Relaxed structures from a DFT study of a single Cu adatom on Ru(10-10)

They can include metastable forms and reference structures, such as a clean host or a free molecule. Learned potentials proposed many of the starting structures, and made any amorphous part.

A clean slab (Ru64), relaxed in r2SCAN+rVV10 with the first 24 atoms held:
64
Lattice="10.7864 0 0 0 8.5062 0 0 0 23.3" pbc="T T F"
Ru 0 0 2
Ru 2.697 0 2
Ru 5.393 0 2
Ru 8.09 0 2
Ru 0 4.253 2
Ru 2.697 4.253 2
Ru 5.393 4.253 2
Ru 8.09 4.253 2
Ru 1.348 2.127 2.778
Ru 4.045 2.127 2.778
Ru 6.742 2.127 2.778
Ru 9.438 2.127 2.778
Ru 1.348 6.38 2.778
Ru 4.045 6.38 2.778
Ru 6.742 6.38 2.778
Ru 9.438 6.38 2.778
Ru 1.348 0 4.335
Ru 4.045 0 4.335
Ru 6.742 0 4.335
Ru 9.438 0 4.335
Ru 1.348 4.253 4.335
Ru 4.045 4.253 4.335
Ru 6.742 4.253 4.335
Ru 9.438 4.253 4.335
Ru 0 2.127 5.07
Ru 2.697 2.127 5.07
Ru 5.393 2.127 5.07
Ru 8.09 2.127 5.07
Ru 0 6.38 5.07
Ru 2.697 6.38 5.07
Ru 5.393 6.38 5.07
Ru 8.09 6.38 5.07
Ru 0 0 6.68
Ru 2.697 0 6.68
Ru 5.393 0 6.68
Ru 8.09 0 6.68
Ru 0 4.253 6.68
Ru 2.697 4.253 6.68
Ru 5.393 4.253 6.68
Ru 8.09 4.253 6.68
Ru 1.348 2.127 7.446
Ru 4.045 2.127 7.446
Ru 6.742 2.127 7.446
Ru 9.438 2.127 7.446
Ru 1.348 6.38 7.446
Ru 4.045 6.38 7.446
Ru 6.742 6.38 7.446
Ru 9.438 6.38 7.446
Ru 1.348 0 8.993
Ru 4.045 0 8.993
Ru 6.742 0 8.993
Ru 9.438 0 8.993
Ru 1.348 4.253 8.993
Ru 4.045 4.253 8.993
Ru 6.742 4.253 8.993
Ru 9.438 4.253 8.993
Ru 0 2.127 9.666
Ru 2.697 2.127 9.666
Ru 5.393 2.127 9.666
Ru 8.09 2.127 9.666
Ru 0 6.38 9.666
Ru 2.697 6.38 9.666
Ru 5.393 6.38 9.666
Ru 8.09 6.38 9.666

A clean slab (Ru64), relaxed in PBEsol with the first 24 atoms held:
64
Lattice="10.7644 0 0 0 8.4888 0 0 0 23.2525" pbc="T T F"
Ru 0 0 1.996
Ru 2.691 0 1.996
Ru 5.382 0 1.996
Ru 8.073 0 1.996
Ru 0 4.244 1.996
Ru 2.691 4.244 1.996
Ru 5.382 4.244 1.996
Ru 8.073 4.244 1.996
Ru 1.346 2.122 2.773
Ru 4.037 2.122 2.773
Ru 6.728 2.122 2.773
Ru 9.419 2.122 2.773
Ru 1.346 6.367 2.773
Ru 4.037 6.367 2.773
Ru 6.728 6.367 2.773
Ru 9.419 6.367 2.773
Ru 1.346 0 4.327
Ru 4.037 0 4.327
Ru 6.728 0 4.327
Ru 9.419 0 4.327
Ru 1.346 4.244 4.327
Ru 4.037 4.244 4.327
Ru 6.728 4.244 4.327
Ru 9.419 4.244 4.327
Ru 0 2.122 5.058
Ru 2.691 2.122 5.058
Ru 5.382 2.122 5.058
Ru 8.073 2.122 5.058
Ru 0 6.367 5.058
Ru 2.691 6.367 5.058
Ru 5.382 6.367 5.058
Ru 8.073 6.367 5.058
Ru 0 0 6.668
Ru 2.691 0 6.668
Ru 5.382 0 6.668
Ru 8.073 0 6.668
Ru 0 4.244 6.668
Ru 2.691 4.244 6.668
Ru 5.382 4.244 6.668
Ru 8.073 4.244 6.668
Ru 1.346 2.122 7.43
Ru 4.037 2.122 7.43
Ru 6.728 2.122 7.43
Ru 9.419 2.122 7.43
Ru 1.346 6.367 7.43
Ru 4.037 6.367 7.43
Ru 6.728 6.367 7.43
Ru 9.419 6.367 7.43
Ru 1.346 0 8.979
Ru 4.037 0 8.979
Ru 6.728 0 8.979
Ru 9.419 0 8.979
Ru 1.346 4.244 8.979
Ru 4.037 4.244 8.979
Ru 6.728 4.244 8.979
Ru 9.419 4.244 8.979
Ru 0 2.122 9.632
Ru 2.691 2.122 9.632
Ru 5.382 2.122 9.632
Ru 8.073 2.122 9.632
Ru 0 6.367 9.632
Ru 2.691 6.367 9.632
Ru 5.382 6.367 9.632
Ru 8.073 6.367 9.632

A clean slab (Ru64, net moment 0.6 μB), relaxed in RPBE with the first 24 atoms held:
64
Lattice="10.9376 0 0 0 8.6255 0 0 0 23.6267" pbc="T T F"
Ru 0 0 2.028
Ru 2.734 0 2.028
Ru 5.469 0 2.028
Ru 8.203 0 2.028
Ru 0 4.313 2.028
Ru 2.734 4.313 2.028
Ru 5.469 4.313 2.028
Ru 8.203 4.313 2.028
Ru 1.367 2.156 2.817
Ru 4.102 2.156 2.817
Ru 6.836 2.156 2.817
Ru 9.57 2.156 2.817
Ru 1.367 6.469 2.817
Ru 4.102 6.469 2.817
Ru 6.836 6.469 2.817
Ru 9.57 6.469 2.817
Ru 1.367 0 4.396
Ru 4.102 0 4.396
Ru 6.836 0 4.396
Ru 9.57 0 4.396
Ru 1.367 4.313 4.396
Ru 4.102 4.313 4.396
Ru 6.836 4.313 4.396
Ru 9.57 4.313 4.396
Ru 0 2.156 5.136
Ru 2.734 2.156 5.136
Ru 5.469 2.156 5.136
Ru 8.203 2.156 5.136
Ru 0 6.469 5.136
Ru 2.734 6.469 5.136
Ru 5.469 6.469 5.136
Ru 8.203 6.469 5.136
Ru 0 0 6.775
Ru 2.734 0 6.775
Ru 5.469 0 6.775
Ru 8.203 0 6.775
Ru 0 4.313 6.775
Ru 2.734 4.313 6.775
Ru 5.469 4.313 6.775
Ru 8.203 4.313 6.775
Ru 1.367 2.156 7.549
Ru 4.102 2.156 7.549
Ru 6.836 2.156 7.549
Ru 9.57 2.156 7.549
Ru 1.367 6.469 7.549
Ru 4.102 6.469 7.549
Ru 6.836 6.469 7.549
Ru 9.57 6.469 7.549
Ru 1.367 0 9.122
Ru 4.102 0 9.122
Ru 6.836 0 9.122
Ru 9.57 0 9.122
Ru 1.367 4.313 9.122
Ru 4.102 4.313 9.122
Ru 6.836 4.313 9.122
Ru 9.57 4.313 9.122
Ru 0 2.156 9.784
Ru 2.734 2.156 9.784
Ru 5.469 2.156 9.784
Ru 8.203 2.156 9.784
Ru 0 6.469 9.784
Ru 2.734 6.469 9.784
Ru 5.469 6.469 9.784
Ru 8.203 6.469 9.784
